Relaxed structures: P6/mmm FeSn(0001) on P42/mnm TiO2(101)

2 cells of FeSn(0001) on 2 of TiO2(101), with [11-20] along [10-1]; the film is strained by +3.2% and +0.1% in the plane and −1.8% along its normal. The learned potential PET-MAD placed the film on the substrate, for up to three pairs of terminations. DFT then relaxed up to 6 Å on each side of the interface, with the rest of the substrate held and the rest of the film rigid, and the same atoms of each slab alone.

The interface (18 Fe, 64 O, 18 Sn and 32 Ti atoms), relaxed in r2SCAN+rVV10:
132
Lattice="0 5.4581 0 -9.175 0 0 0 0 44.8" pbc="T T F"
O -8.214 1.795 6.652
O -3.626 1.795 6.652
O -7.845 4.523 6.653
O -3.257 4.523 6.653
Ti -8.947 0.342 7.457
Ti -4.359 0.342 7.457
Ti -7.109 3.07 7.457
Ti -2.522 3.07 7.457
O -5.978 1.435 8.097
O -1.391 1.435 8.097
O -5.492 4.165 8.098
O -0.904 4.165 8.098
O -8.252 0.213 9.129
O -3.664 0.213 9.129
O -7.805 2.943 9.13
O -3.218 2.943 9.13
Ti -6.774 1.361 9.809
Ti -2.187 1.361 9.809
Ti -4.694 4.089 9.807
Ti -0.107 4.089 9.807
O -5.501 2.569 10.598
O -0.913 2.569 10.598
O -5.969 5.298 10.599
O -1.381 5.298 10.599
O -7.771 1.347 11.567
O -3.183 1.347 11.567
O -8.284 4.076 11.569
O -3.697 4.076 11.569
Ti -4.588 2.554 12.335
Ti 0 2.554 12.335
Ti -6.881 5.283 12.335
Ti -2.294 5.283 12.335
O -5.485 0.998 13.091
O -0.898 0.998 13.091
O -5.983 3.727 13.091
O -1.396 3.727 13.091
O -8.277 2.507 14.065
O -3.689 2.507 14.065
O -7.779 5.237 14.065
O -3.192 5.237 14.065
Ti -4.588 0.952 14.821
Ti 0 0.952 14.821
Ti -6.881 3.681 14.821
Ti -2.294 3.681 14.821
O -5.983 2.125 15.577
O -1.396 2.125 15.577
O -5.485 4.854 15.577
O -0.898 4.854 15.577
O -8.277 0.905 16.55
O -3.689 0.905 16.55
O -7.779 3.634 16.55
O -3.192 3.634 16.55
Ti -6.881 2.078 17.306
Ti -2.294 2.078 17.306
Ti -4.588 4.807 17.306
Ti 0 4.807 17.306
O -5.983 0.522 18.063
O -1.396 0.522 18.063
O -5.485 3.251 18.063
O -0.898 3.251 18.063
O -7.779 2.032 19.036
O -3.192 2.032 19.036
O -8.277 4.761 19.036
O -3.689 4.761 19.036
Ti -6.881 0.476 19.792
Ti -2.294 0.476 19.792
Ti -4.588 3.205 19.792
Ti 0 3.205 19.792
O -0.901 1.65 20.575
O -5.499 1.658 20.585
O -5.971 4.385 20.57
O -1.383 4.381 20.586
O -7.803 0.41 21.541
O -3.217 0.413 21.527
O -8.242 3.135 21.534
O -3.665 3.15 21.534
Ti -9.151 1.605 22.244
Ti -4.564 1.617 22.262
Ti -6.875 4.32 22.261
Ti -2.303 4.337 22.263
O -1.345 2.805 23.048
O -5.55 0.098 23.061
O -0.977 0.101 23.08
O -5.897 2.84 23.097
O -3.609 1.477 24.017
O -7.817 4.263 24.007
O -8.242 1.547 24.064
O -3.254 4.203 24.058
Ti -6.837 2.616 24.735
Ti -2.228 2.596 24.695
Ti -4.589 5.344 24.663
Ti -9.147 5.35 24.659
O -0.991 3.987 25.524
O -5.791 1.3 25.566
O -1.327 1.274 25.733
O -5.716 4.062 25.713
Fe -4.999 2.556 27.088
Fe -0.388 2.773 27.08
Fe -5.057 0.028 27.199
Fe -2.793 1.287 27.216
Fe -7.314 4 27.157
Fe -0.473 5.304 27.175
Sn -7.453 1.263 27.637
Sn -2.853 4.018 27.607
Sn -1.212 1.31 29.424
Sn -8.892 4.009 29.433
Sn -5.796 4 29.426
Sn -4.312 1.305 29.45
Sn -7.361 1.289 31.659
Fe -2.773 1.289 31.659
Fe -5.067 2.654 31.659
Fe -0.48 2.654 31.659
Fe -7.361 4.018 31.659
Sn -2.773 4.018 31.659
Fe -5.067 5.383 31.659
Fe -0.48 5.383 31.659
Sn -4.303 1.289 33.858
Sn -1.244 1.289 33.858
Sn -8.89 4.018 33.858
Sn -5.832 4.018 33.858
Sn -7.361 1.289 36.057
Fe -2.773 1.289 36.057
Fe -5.067 2.654 36.057
Fe -0.48 2.654 36.057
Fe -7.361 4.018 36.057
Sn -2.773 4.018 36.057
Fe -5.067 5.383 36.057
Fe -0.48 5.383 36.057
Sn -4.303 1.289 38.257
Sn -1.244 1.289 38.257
Sn -8.89 4.018 38.257
Sn -5.832 4.018 38.257

The strained slab of P6/mmm FeSn(0001) alone (18 Fe and 18 Sn atoms), relaxed in r2SCAN+rVV10:
36
Lattice="0 5.4581 0 -9.175 0 0 0 0 24" pbc="T T F"
Sn -8.034 1.15 6.079
Sn -3.447 3.879 6.079
Fe -3.444 1.151 6.456
Fe -5.74 2.515 6.457
Fe -1.155 2.513 6.457
Fe -8.031 3.88 6.456
Fe -5.742 5.242 6.457
Fe -1.153 5.244 6.457
Sn -4.997 1.147 8.668
Sn -1.897 1.147 8.67
Sn -6.484 3.876 8.67
Sn -0.41 3.876 8.668
Sn -8.035 1.145 10.9
Fe -3.447 1.145 10.9
Fe -5.741 2.51 10.9
Fe -1.153 2.51 10.9
Fe -8.035 3.874 10.9
Sn -3.447 3.874 10.9
Fe -5.741 5.239 10.9
Fe -1.153 5.239 10.9
Sn -4.976 1.145 13.1
Sn -1.918 1.145 13.1
Sn -6.505 3.874 13.1
Sn -0.389 3.874 13.1
Sn -8.035 1.145 15.299
Fe -3.447 1.145 15.299
Fe -5.741 2.51 15.299
Fe -1.153 2.51 15.299
Fe -8.035 3.874 15.299
Sn -3.447 3.874 15.299
Fe -5.741 5.239 15.299
Fe -1.153 5.239 15.299
Sn -4.976 1.145 17.498
Sn -1.918 1.145 17.498
Sn -6.505 3.874 17.498
Sn -0.389 3.874 17.498
